Relaxed structures: amorphous Al0.5P0.5O1.45N0.36 on GaN

The learned potential PET-MAD made the insulator by melting and quenching. DFT then relaxed each cell, the stacks only partly.

A periodic stack with two interfaces, and hydrogen caps where the channel is cut (Al22Ga120H18N138O70P22), relaxed in r2SCAN:
390
Lattice="9.5674 5.5237 0 -9.5674 5.5237 0 0 0 47.8537" pbc="T T T"
Ga -1.632 2.758 0.045
Ga -6.358 5.544 0.045
Ga 3.197 5.565 0.002
Ga -4.772 2.76 0.086
Ga 1.586 2.813 0.132
Ga 6.363 5.537 0.076
N -0.011 1.85 0.642
N 3.203 1.899 0.633
N -1.579 4.617 0.598
N 4.777 4.614 0.644
N 1.546 4.692 0.641
N 7.994 4.653 0.593
N -3.219 7.387 0.576
N -0.028 7.475 0.605
N -7.974 4.627 0.655
N -4.755 4.593 0.711
N 3.218 7.371 0.698
N 6.386 7.352 0.687
Ga -3.199 7.366 2.546
Ga -0.004 1.837 2.601
Ga -7.971 4.602 2.59
Ga -4.776 4.603 2.61
Ga -1.595 4.61 2.573
Ga 1.585 4.625 2.594
Ga 4.777 4.598 2.588
Ga -6.362 7.372 2.585
Ga -0.004 7.387 2.569
Ga 3.193 7.366 2.613
Ga 6.376 7.364 2.627
Ga -1.585 10.13 2.577
N 0 0 3.237
N -4.784 2.762 3.237
N -1.595 2.762 3.237
N 1.595 2.762 3.237
N 4.784 2.762 3.237
N -6.378 5.524 3.237
N -3.189 5.524 3.237
N 0 5.524 3.237
N 3.189 5.524 3.237
N 6.378 5.524 3.237
N -1.595 8.286 3.237
N 1.595 8.286 3.237
Ga 0 0 5.194
Ga -4.784 2.762 5.194
Ga -1.595 2.762 5.194
Ga 1.595 2.762 5.194
Ga 4.784 2.762 5.194
Ga -6.378 5.524 5.194
Ga -3.189 5.524 5.194
Ga 0 5.524 5.194
Ga 3.189 5.524 5.194
Ga 6.378 5.524 5.194
Ga -1.595 8.286 5.194
Ga 1.595 8.286 5.194
N -3.189 1.841 5.835
N 0 1.841 5.835
N 3.189 1.841 5.835
N -7.973 4.603 5.835
N -4.784 4.603 5.835
N -1.595 4.603 5.835
N 1.595 4.603 5.835
N 4.784 4.603 5.835
N 7.973 4.603 5.835
N -3.189 7.365 5.835
N 0 7.365 5.835
N 3.189 7.365 5.835
Ga -3.189 1.841 7.792
Ga 0 1.841 7.792
Ga 3.189 1.841 7.792
Ga -7.973 4.603 7.792
Ga -4.784 4.603 7.792
Ga -1.595 4.603 7.792
Ga 1.595 4.603 7.792
Ga 4.784 4.603 7.792
Ga 7.973 4.603 7.792
Ga -3.189 7.365 7.792
Ga 0 7.365 7.792
Ga 3.189 7.365 7.792
N 0 0 8.432
N -4.784 2.762 8.432
N -1.595 2.762 8.432
N 1.595 2.762 8.432
N 4.784 2.762 8.432
N -6.378 5.524 8.432
N -3.189 5.524 8.432
N 0 5.524 8.432
N 3.189 5.524 8.432
N 6.378 5.524 8.432
N -1.595 8.286 8.432
N 1.595 8.286 8.432
Ga 0 0 10.389
Ga -4.784 2.762 10.389
Ga -1.595 2.762 10.389
Ga 1.595 2.762 10.389
Ga 4.784 2.762 10.389
Ga -6.378 5.524 10.389
Ga -3.189 5.524 10.389
Ga 0 5.524 10.389
Ga 3.189 5.524 10.389
Ga 6.378 5.524 10.389
Ga -1.595 8.286 10.389
Ga 1.595 8.286 10.389
N -3.189 1.841 11.029
N 0 1.841 11.029
N 3.189 1.841 11.029
N -7.973 4.603 11.029
N -4.784 4.603 11.029
N -1.595 4.603 11.029
N 1.595 4.603 11.029
N 4.784 4.603 11.029
N 7.973 4.603 11.029
N -3.189 7.365 11.029
N 0 7.365 11.029
N 3.189 7.365 11.029
H -3.189 1.841 12.049
H 0 1.841 12.049
H 3.189 1.841 12.049
H -7.973 4.603 12.049
H -1.595 4.603 12.049
H 4.784 4.603 12.049
H -3.189 7.365 12.049
H 0 7.365 12.049
H 3.189 7.365 12.049
H -3.189 1.841 16.009
H 0 1.841 16.009
H 3.189 1.841 16.009
H -7.973 4.603 16.009
H -1.595 4.603 16.009
H 4.784 4.603 16.009
H -3.189 7.365 16.009
H 0 7.365 16.009
H 3.189 7.365 16.009
N -3.189 1.841 17.029
N 0 1.841 17.029
N 3.189 1.841 17.029
N -7.973 4.603 17.029
N -4.784 4.603 17.029
N -1.595 4.603 17.029
N 1.595 4.603 17.029
N 4.784 4.603 17.029
N 7.973 4.603 17.029
N -3.189 7.365 17.029
N 0 7.365 17.029
N 3.189 7.365 17.029
Ga 0 0 17.669
Ga -4.784 2.762 17.669
Ga -1.595 2.762 17.669
Ga 1.595 2.762 17.669
Ga 4.784 2.762 17.669
Ga -6.378 5.524 17.669
Ga -3.189 5.524 17.669
Ga 0 5.524 17.669
Ga 3.189 5.524 17.669
Ga 6.378 5.524 17.669
Ga -1.595 8.286 17.669
Ga 1.595 8.286 17.669
N 0 0 19.626
N -4.784 2.762 19.626
N -1.595 2.762 19.626
N 1.595 2.762 19.626
N 4.784 2.762 19.626
N -6.378 5.524 19.626
N -3.189 5.524 19.626
N 0 5.524 19.626
N 3.189 5.524 19.626
N 6.378 5.524 19.626
N -1.595 8.286 19.626
N 1.595 8.286 19.626
Ga -3.189 1.841 20.266
Ga 0 1.841 20.266
Ga 3.189 1.841 20.266
Ga -7.973 4.603 20.266
Ga -4.784 4.603 20.266
Ga -1.595 4.603 20.266
Ga 1.595 4.603 20.266
Ga 4.784 4.603 20.266
Ga 7.973 4.603 20.266
Ga -3.189 7.365 20.266
Ga 0 7.365 20.266
Ga 3.189 7.365 20.266
N -3.189 1.841 22.223
N 0 1.841 22.223
N 3.189 1.841 22.223
N -7.973 4.603 22.223
N -4.784 4.603 22.223
N -1.595 4.603 22.223
N 1.595 4.603 22.223
N 4.784 4.603 22.223
N 7.973 4.603 22.223
N -3.189 7.365 22.223
N 0 7.365 22.223
N 3.189 7.365 22.223
Ga 0 0 22.863
Ga -4.784 2.762 22.863
Ga -1.595 2.762 22.863
Ga 1.595 2.762 22.863
Ga 4.784 2.762 22.863
Ga -6.378 5.524 22.863
Ga -3.189 5.524 22.863
Ga 0 5.524 22.863
Ga 3.189 5.524 22.863
Ga 6.378 5.524 22.863
Ga -1.595 8.286 22.863
Ga 1.595 8.286 22.863
N 0 0 24.82
N -4.784 2.762 24.82
N -1.595 2.762 24.82
N 1.595 2.762 24.82
N 4.784 2.762 24.82
N -6.378 5.524 24.82
N -3.189 5.524 24.82
N 0 5.524 24.82
N 3.189 5.524 24.82
N 6.378 5.524 24.82
N -1.595 8.286 24.82
N 1.595 8.286 24.82
Ga -7.97 4.619 25.448
Ga -1.603 4.6 25.43
Ga 1.605 4.597 25.43
Ga 7.972 4.612 25.445
Ga -3.202 7.352 25.443
Ga 0.003 7.356 25.424
Ga -3.201 1.849 25.477
Ga 0.01 1.852 25.509
Ga -4.787 4.592 25.543
Ga 4.78 4.6 25.513
Ga -6.37 7.351 25.471
Ga 3.2 7.353 25.468
N -1.611 4.567 27.332
N 1.611 4.561 27.332
N -7.994 4.624 27.378
N -6.339 7.292 27.402
N -3.208 7.314 27.377
N 0.002 7.325 27.372
N 3.174 7.324 27.412
N 6.344 7.376 27.415
N -1.583 10.12 27.383
N 4.777 4.58 27.506
N 0.043 1.861 27.574
N -4.79 4.551 27.584
Ga 0.012 5.456 27.949
Ga -1.601 8.26 27.876
Ga 1.576 8.3 27.883
Ga -1.637 2.756 28.049
Ga 1.745 2.798 28.085
Ga -3.137 5.473 28.087
Ga 3.116 5.473 28.145
Ga 6.399 5.525 28.102
Ga -4.794 8.242 28.085
Ga -0.009 11.027 28.061
Ga -6.431 5.492 28.223
Ga 4.74 8.194 28.188
O 3.063 3.17 29.623
N -0.026 4.994 29.736
O -1.736 8.155 29.727
O 1.703 8.52 29.733
O -1.898 3.13 29.896
N 6.663 5.854 29.876
N 2.64 5.545 30.009
N -2.531 5.596 30.046
O -4.148 7.477 29.958
O -0.039 10.742 29.986
N -6.742 5.619 30.072
O 4.352 7.669 30.063
P -1.339 4.455 30.462
P -2.667 7.169 30.465
Al 2.648 7.28 30.491
Al 1.482 10.057 30.645
Al 8.022 5.39 30.829
P 3.256 4.126 30.937
Al -5.542 6.664 30.91
Al 5.329 6.394 30.961
Al 0.941 5.303 31.229
O 4.63 4.735 31.272
O 3.596 2.575 31.838
O 1.298 6.981 31.814
O -4.491 5.682 31.934
O -2.414 7.522 31.902
N -0.709 4.32 31.974
O 2.15 4.34 32.027
O 0.895 9.361 32.212
O 7.677 5.764 32.475
N 5.553 7.285 32.602
O 0.871 2.225 32.784
P 1.023 8.038 33.066
P -0.242 3.248 33.171
Al 2.659 2.237 33.335
P 6.906 6.853 33.318
P -4.623 5.682 33.471
Al -2.128 7.567 33.638
O -6.034 6.232 33.731
N -1.444 2.357 33.815
N 2.461 8.067 33.801
Al 4.388 8.188 33.833
O -4.529 4.256 33.981
N -0.236 7.569 33.96
O -3.443 6.452 34.092
O 0.264 4.177 34.27
O -2.678 9.053 34.401
O 2.795 3.019 34.796
O 6.62 6.38 34.753
O 2.539 5.785 34.942
Al 1.79 4.274 35.219
Al -1.272 1.186 35.359
P 2.608 7.278 35.359
O 4.128 7.594 35.483
O 8.578 4.995 35.609
P -2.133 9.49 35.764
Al -0.062 7.376 35.993
N 1.607 7.728 36.435
O -1.519 8.263 36.449
O 6.297 4.536 36.632
O -0.287 1.787 36.673
O 1.213 4.165 36.87
O -0.598 5.891 36.981
P 0.046 4.708 37.66
O -2.449 1.641 37.784
Al 6.191 5.683 37.927
P -0.998 2.104 38.007
N -0.919 3.639 38.317
O 4.611 6.288 38.448
O 0.83 5.289 39.013
O 7.267 4.904 39.092
O -7.347 5.957 39.198
N -0.345 1.124 39.303
O 1.674 2.914 39.268
P 3.813 6.352 39.741
O -0.031 9.513 39.734
O 3.163 4.867 39.766
O 2.689 7.361 39.833
P 1.328 1.383 39.852
P 1.697 4.339 39.889
P 8.542 5.138 39.882
Al 1.32 8.464 40.51
O -2.596 3.082 40.885
O 4.812 6.346 40.907
O -1.587 5.614 41.122
O 1.297 4.345 41.312
O 0.331 7.165 41.342
N 1.351 1.492 41.433
O 8.079 5.288 41.362
O 1.917 9.539 41.62
O -4.976 3.303 41.669
P -1.99 4.163 41.755
Al 5.755 7.519 41.848
P -1.003 6.868 41.959
O -1.895 8.094 41.966
O -5.475 5.744 42.098
Al -7.291 5.571 42.155
O -0.788 3.615 42.432
Al 0.985 2.966 42.5
P -4.779 4.49 42.572
O -3.16 4.715 42.679
Al -1.835 9.732 42.75
O -1.088 6.357 43.453
O 6.263 7.213 43.468
O 2.188 3.338 43.667
O 6.318 4.133 43.844
O -0.547 10.161 43.838
O -7.751 5.503 43.882
O -0.013 1.602 43.965
O -5.156 4.123 43.964
N 1.293 6.336 44.113
P -9.143 5.665 44.423
P -0.106 5.834 44.636
O -0.351 4.344 44.706
Al 2.893 3.719 45.173
Al 6.358 7.294 45.198
Al -0.067 2.746 45.302
P 6.082 3.98 45.362
P 2.133 6.752 45.395
Al -4.78 4.516 45.601
N 4.683 3.31 45.789
O 6.209 5.552 45.934
O -9.275 5.678 45.947
O -1.65 2.337 46.033
O -3.292 5.287 46.004
N 2.932 5.497 45.954
O -0.508 6.344 46.032
N 1.945 8.135 46.001
O -2.287 8.808 46.022
O -4.428 2.745 46.084
O 1.496 2.931 46.143
O -6.139 5.374 46.165
Ga 4.764 2.791 47.703
Ga -9.516 5.544 47.83
Ga -3.2 5.529 47.772
Ga -0.057 5.649 47.844
Ga -1.66 8.34 47.78
Ga 1.664 8.334 47.819

A periodic stack with two interfaces, and hydrogen caps where the channel is cut (Al22Ga120H18N138O70P22), relaxed in r2SCAN:
390
Lattice="9.5674 5.5237 0 -9.5674 5.5237 0 0 0 48.4607" pbc="T T T"
Ga -9.481 5.489 0.05
Ga 0.162 5.522 0.043
Ga -3.179 5.493 0.129
Ga -1.622 8.266 0.065
Ga -6.349 5.51 0.187
Ga -4.715 2.74 0.301
N 4.85 4.618 0.412
N -3.042 1.906 0.54
N -1.535 4.659 0.615
N 3.245 7.296 0.561
N -6.348 7.361 0.636
N -3.236 7.356 0.626
N 0.01 7.398 0.62
N -1.547 10.119 0.607
N 0.082 1.782 0.659
N 1.649 10.058 0.721
N -4.767 4.57 0.772
N 1.602 4.555 0.868
Ga 4.793 4.601 2.462
Ga -3.143 1.834 2.558
Ga 0.016 1.839 2.584
Ga 3.195 1.864 2.576
Ga -1.578 4.605 2.577
Ga 7.978 4.607 2.563
Ga 3.175 7.341 2.572
Ga -3.208 7.375 2.575
Ga 0.002 7.37 2.575
Ga 1.594 10.116 2.622
Ga -4.786 4.607 2.684
Ga 1.599 4.597 2.693
N 0 0 3.237
N -4.784 2.762 3.237
N -1.595 2.762 3.237
N 1.595 2.762 3.237
N 4.784 2.762 3.237
N -6.378 5.524 3.237
N -3.189 5.524 3.237
N 0 5.524 3.237
N 3.189 5.524 3.237
N 6.378 5.524 3.237
N -1.595 8.286 3.237
N 1.595 8.286 3.237
Ga 0 0 5.194
Ga -4.784 2.762 5.194
Ga -1.595 2.762 5.194
Ga 1.595 2.762 5.194
Ga 4.784 2.762 5.194
Ga -6.378 5.524 5.194
Ga -3.189 5.524 5.194
Ga 0 5.524 5.194
Ga 3.189 5.524 5.194
Ga 6.378 5.524 5.194
Ga -1.595 8.286 5.194
Ga 1.595 8.286 5.194
N -3.189 1.841 5.835
N 0 1.841 5.835
N 3.189 1.841 5.835
N -7.973 4.603 5.835
N -4.784 4.603 5.835
N -1.595 4.603 5.835
N 1.595 4.603 5.835
N 4.784 4.603 5.835
N 7.973 4.603 5.835
N -3.189 7.365 5.835
N 0 7.365 5.835
N 3.189 7.365 5.835
Ga -3.189 1.841 7.791
Ga 0 1.841 7.791
Ga 3.189 1.841 7.791
Ga -7.973 4.603 7.791
Ga -4.784 4.603 7.791
Ga -1.595 4.603 7.791
Ga 1.595 4.603 7.791
Ga 4.784 4.603 7.791
Ga 7.973 4.603 7.791
Ga -3.189 7.365 7.791
Ga 0 7.365 7.791
Ga 3.189 7.365 7.791
N 0 0 8.432
N -4.784 2.762 8.432
N -1.595 2.762 8.432
N 1.595 2.762 8.432
N 4.784 2.762 8.432
N -6.378 5.524 8.432
N -3.189 5.524 8.432
N 0 5.524 8.432
N 3.189 5.524 8.432
N 6.378 5.524 8.432
N -1.595 8.286 8.432
N 1.595 8.286 8.432
Ga 0 0 10.389
Ga -4.784 2.762 10.389
Ga -1.595 2.762 10.389
Ga 1.595 2.762 10.389
Ga 4.784 2.762 10.389
Ga -6.378 5.524 10.389
Ga -3.189 5.524 10.389
Ga 0 5.524 10.389
Ga 3.189 5.524 10.389
Ga 6.378 5.524 10.389
Ga -1.595 8.286 10.389
Ga 1.595 8.286 10.389
N -3.189 1.841 11.029
N 0 1.841 11.029
N 3.189 1.841 11.029
N -7.973 4.603 11.029
N -4.784 4.603 11.029
N -1.595 4.603 11.029
N 1.595 4.603 11.029
N 4.784 4.603 11.029
N 7.973 4.603 11.029
N -3.189 7.365 11.029
N 0 7.365 11.029
N 3.189 7.365 11.029
H -3.189 1.841 12.049
H 0 1.841 12.049
H 3.189 1.841 12.049
H -7.973 4.603 12.049
H -1.595 4.603 12.049
H 4.784 4.603 12.049
H -3.189 7.365 12.049
H 0 7.365 12.049
H 3.189 7.365 12.049
H -3.189 1.841 16.009
H 0 1.841 16.009
H 3.189 1.841 16.009
H -7.973 4.603 16.009
H -1.595 4.603 16.009
H 4.784 4.603 16.009
H -3.189 7.365 16.009
H 0 7.365 16.009
H 3.189 7.365 16.009
N -3.189 1.841 17.029
N 0 1.841 17.029
N 3.189 1.841 17.029
N -7.973 4.603 17.029
N -4.784 4.603 17.029
N -1.595 4.603 17.029
N 1.595 4.603 17.029
N 4.784 4.603 17.029
N 7.973 4.603 17.029
N -3.189 7.365 17.029
N 0 7.365 17.029
N 3.189 7.365 17.029
Ga 0 0 17.669
Ga -4.784 2.762 17.669
Ga -1.595 2.762 17.669
Ga 1.595 2.762 17.669
Ga 4.784 2.762 17.669
Ga -6.378 5.524 17.669
Ga -3.189 5.524 17.669
Ga 0 5.524 17.669
Ga 3.189 5.524 17.669
Ga 6.378 5.524 17.669
Ga -1.595 8.286 17.669
Ga 1.595 8.286 17.669
N 0 0 19.626
N -4.784 2.762 19.626
N -1.595 2.762 19.626
N 1.595 2.762 19.626
N 4.784 2.762 19.626
N -6.378 5.524 19.626
N -3.189 5.524 19.626
N 0 5.524 19.626
N 3.189 5.524 19.626
N 6.378 5.524 19.626
N -1.595 8.286 19.626
N 1.595 8.286 19.626
Ga -3.189 1.841 20.266
Ga 0 1.841 20.266
Ga 3.189 1.841 20.266
Ga -7.973 4.603 20.266
Ga -4.784 4.603 20.266
Ga -1.595 4.603 20.266
Ga 1.595 4.603 20.266
Ga 4.784 4.603 20.266
Ga 7.973 4.603 20.266
Ga -3.189 7.365 20.266
Ga 0 7.365 20.266
Ga 3.189 7.365 20.266
N -3.189 1.841 22.223
N 0 1.841 22.223
N 3.189 1.841 22.223
N -7.973 4.603 22.223
N -4.784 4.603 22.223
N -1.595 4.603 22.223
N 1.595 4.603 22.223
N 4.784 4.603 22.223
N 7.973 4.603 22.223
N -3.189 7.365 22.223
N 0 7.365 22.223
N 3.189 7.365 22.223
Ga 0 0 22.863
Ga -4.784 2.762 22.863
Ga -1.595 2.762 22.863
Ga 1.595 2.762 22.863
Ga 4.784 2.762 22.863
Ga -6.378 5.524 22.863
Ga -3.189 5.524 22.863
Ga 0 5.524 22.863
Ga 3.189 5.524 22.863
Ga 6.378 5.524 22.863
Ga -1.595 8.286 22.863
Ga 1.595 8.286 22.863
N 0 0 24.82
N -4.784 2.762 24.82
N -1.595 2.762 24.82
N 1.595 2.762 24.82
N 4.784 2.762 24.82
N -6.378 5.524 24.82
N -3.189 5.524 24.82
N 0 5.524 24.82
N 3.189 5.524 24.82
N 6.378 5.524 24.82
N -1.595 8.286 24.82
N 1.595 8.286 24.82
Ga -7.965 4.604 25.433
Ga 7.962 4.599 25.384
Ga -3.196 7.369 25.447
Ga 0.002 7.364 25.421
Ga 6.378 7.362 25.448
Ga 0.012 1.861 25.508
Ga 3.177 1.853 25.506
Ga -4.805 4.609 25.454
Ga -1.589 4.595 25.484
Ga 1.591 4.596 25.483
Ga 4.773 4.602 25.467
Ga 3.178 7.367 25.45
N 7.9 4.58 27.279
N -0.017 7.368 27.339
N -7.991 4.624 27.362
N -4.854 4.622 27.409
N 1.562 4.625 27.425
N 4.718 4.62 27.431
N 6.338 7.349 27.398
N -3.205 7.356 27.401
N 3.13 7.405 27.413
N 0.003 1.868 27.507
N 3.151 1.892 27.454
N -1.606 4.575 27.503
Ga 9.503 5.492 27.878
Ga -1.607 8.297 27.937
Ga -3.235 5.523 27.961
Ga 6.346 5.481 27.982
Ga 3.128 5.561 28.029
Ga 1.518 8.338 27.995
Ga 4.751 8.297 27.972
Ga -1.637 2.703 28.115
Ga 4.762 2.757 28.084
Ga 0 5.547 28.05
Ga -6.446 5.592 28.106
Ga 1.605 2.839 28.328
O -0.388 10.501 29.606
O -3.496 5.127 29.761
O 6.573 5.176 29.819
O -1.34 8.048 29.777
O 4.625 8.043 29.846
O -1.984 2.182 29.923
N -6.939 5.62 29.921
O 2.992 5.854 29.909
O 0.091 6.003 29.896
O -4.589 8.3 29.875
N 1.334 8.343 30.032
N 1.631 3.297 30.144
P -0.06 7.452 30.392
Al 3.025 7.526 30.528
Al 8.01 6.043 30.638
Al 1.057 10.318 30.645
Al 5.793 3.932 30.815
Al -3.492 2.361 30.903
Al 2.795 4.448 31.01
P -3.567 5.194 31.261
O 0.058 0.781 31.409
P -6.495 5.902 31.429
Al 0.986 2.25 31.478
O -4.932 5.848 31.691
O 4.469 4.612 31.817
O -2.455 6.028 31.814
O -3.506 3.809 31.871
O -0.213 7.518 31.913
O 6.507 6.549 31.977
O 2.63 1.697 32.079
O -7.296 4.777 32.143
O -2.515 9.335 32.124
O 3.513 7.61 32.162
O 1.929 4.929 32.55
O 0.016 3.302 32.705
Al 5.293 5.704 32.991
Al -1.335 6.66 32.977
P 0.799 4.497 33.449
O -0.271 5.537 33.741
P 3.361 7.714 33.737
P -2.401 9.133 33.657
O -0.267 0.928 33.956
N -2.652 7.569 33.995
O -5.526 3.533 34.141
O 4.379 6.605 34.139
O -0.964 9.393 34.082
O 1.982 7.574 34.229
O 6.098 4.58 34.275
O -5.082 6.434 34.274
Al -0.361 2.495 34.441
N 1.086 3.646 34.787
Al 0.125 10.595 34.802
Al -6.012 5.01 34.853
P -3.82 6.949 35.022
O -7.746 5.214 35.282
O -1.585 2.77 35.617
O 3.41 4.029 35.707
O -3.216 5.728 35.699
O -4.175 8.065 35.97
P 2.027 3.661 36.14
Al 5.135 4.319 36.23
O 9.045 5.306 36.441
O -5.732 5.26 36.639
O 1.945 2.2 36.669
O 4.756 5.823 36.941
Al -7.301 6.023 36.852
P -2.056 2.754 37.09
O 6.852 4.229 37.106
O 1.424 4.609 37.169
Al -4.034 5.072 37.197
N -3.533 3.31 37.257
P 7.844 5.311 37.365
N 7.248 6.742 37.66
Al 5.289 7.186 37.763
O -0.926 3.353 37.94
N -1.084 6.275 37.895
Al -0.033 4.873 38.117
O -8.104 5.499 38.372
N -3.791 6.148 38.601
P -2.315 6.465 38.809
O -0.951 10.386 38.811
O 4.172 7.687 39.043
P -9.269 5.624 39.294
O 2.019 3.211 39.812
O 0.246 5.011 39.953
O -1.957 7.034 40.209
N 0.29 0.945 40.499
P 4.124 7.677 40.577
P 1.267 4.031 40.751
O 0.803 7.68 40.751
Al -0.447 6.501 40.887
N 3.068 8.688 41.12
N 5.105 6.767 41.276
O 0.19 3.187 41.639
P -0.271 1.714 41.822
O 1.918 4.931 41.77
O -1.767 1.714 41.86
P 1.696 8.319 41.854
O 0.921 9.563 42.314
O -3.149 5.552 42.562
N -0.564 6.034 42.638
Al 6.194 7.084 42.659
O 0.402 1.113 43.015
O 1.893 7.353 43.031
Al 1.2 5.73 43.234
O -3.814 3.159 43.256
P -1.874 6.062 43.492
Al 0.443 10.523 43.712
P -3.606 4.553 43.752
O 6.395 6.035 43.998
N -2.267 7.295 44.33
O -2.11 4.694 44.383
O 1.342 4.725 44.546
O -1.089 10.344 44.501
N -4.749 5.193 44.566
O -7.693 4.873 44.671
P 7.121 5.274 45.137
O 6.228 3.903 45.164
P -2.903 7.971 45.608
P -4.706 5.755 46.044
Al 1.381 4.448 46.204
P -7.588 4.81 46.186
N -4.303 7.364 46.262
N 7.129 5.959 46.519
O 1.922 8.865 46.638
N -6.188 5.505 46.706
O -1.807 8.127 46.668
O -3.613 4.976 46.834
O -8.76 5.625 46.766
O 0.073 3.564 47.096
O 2.786 3.701 47.06
O 1.457 5.993 47.133
Ga 4.715 2.733 48.206
Ga 6.51 5.582 48.228
Ga -1.302 2.867 48.333
Ga 3.035 5.364 48.322
Ga 1.629 2.835 48.43
Ga 1.641 8.223 48.393
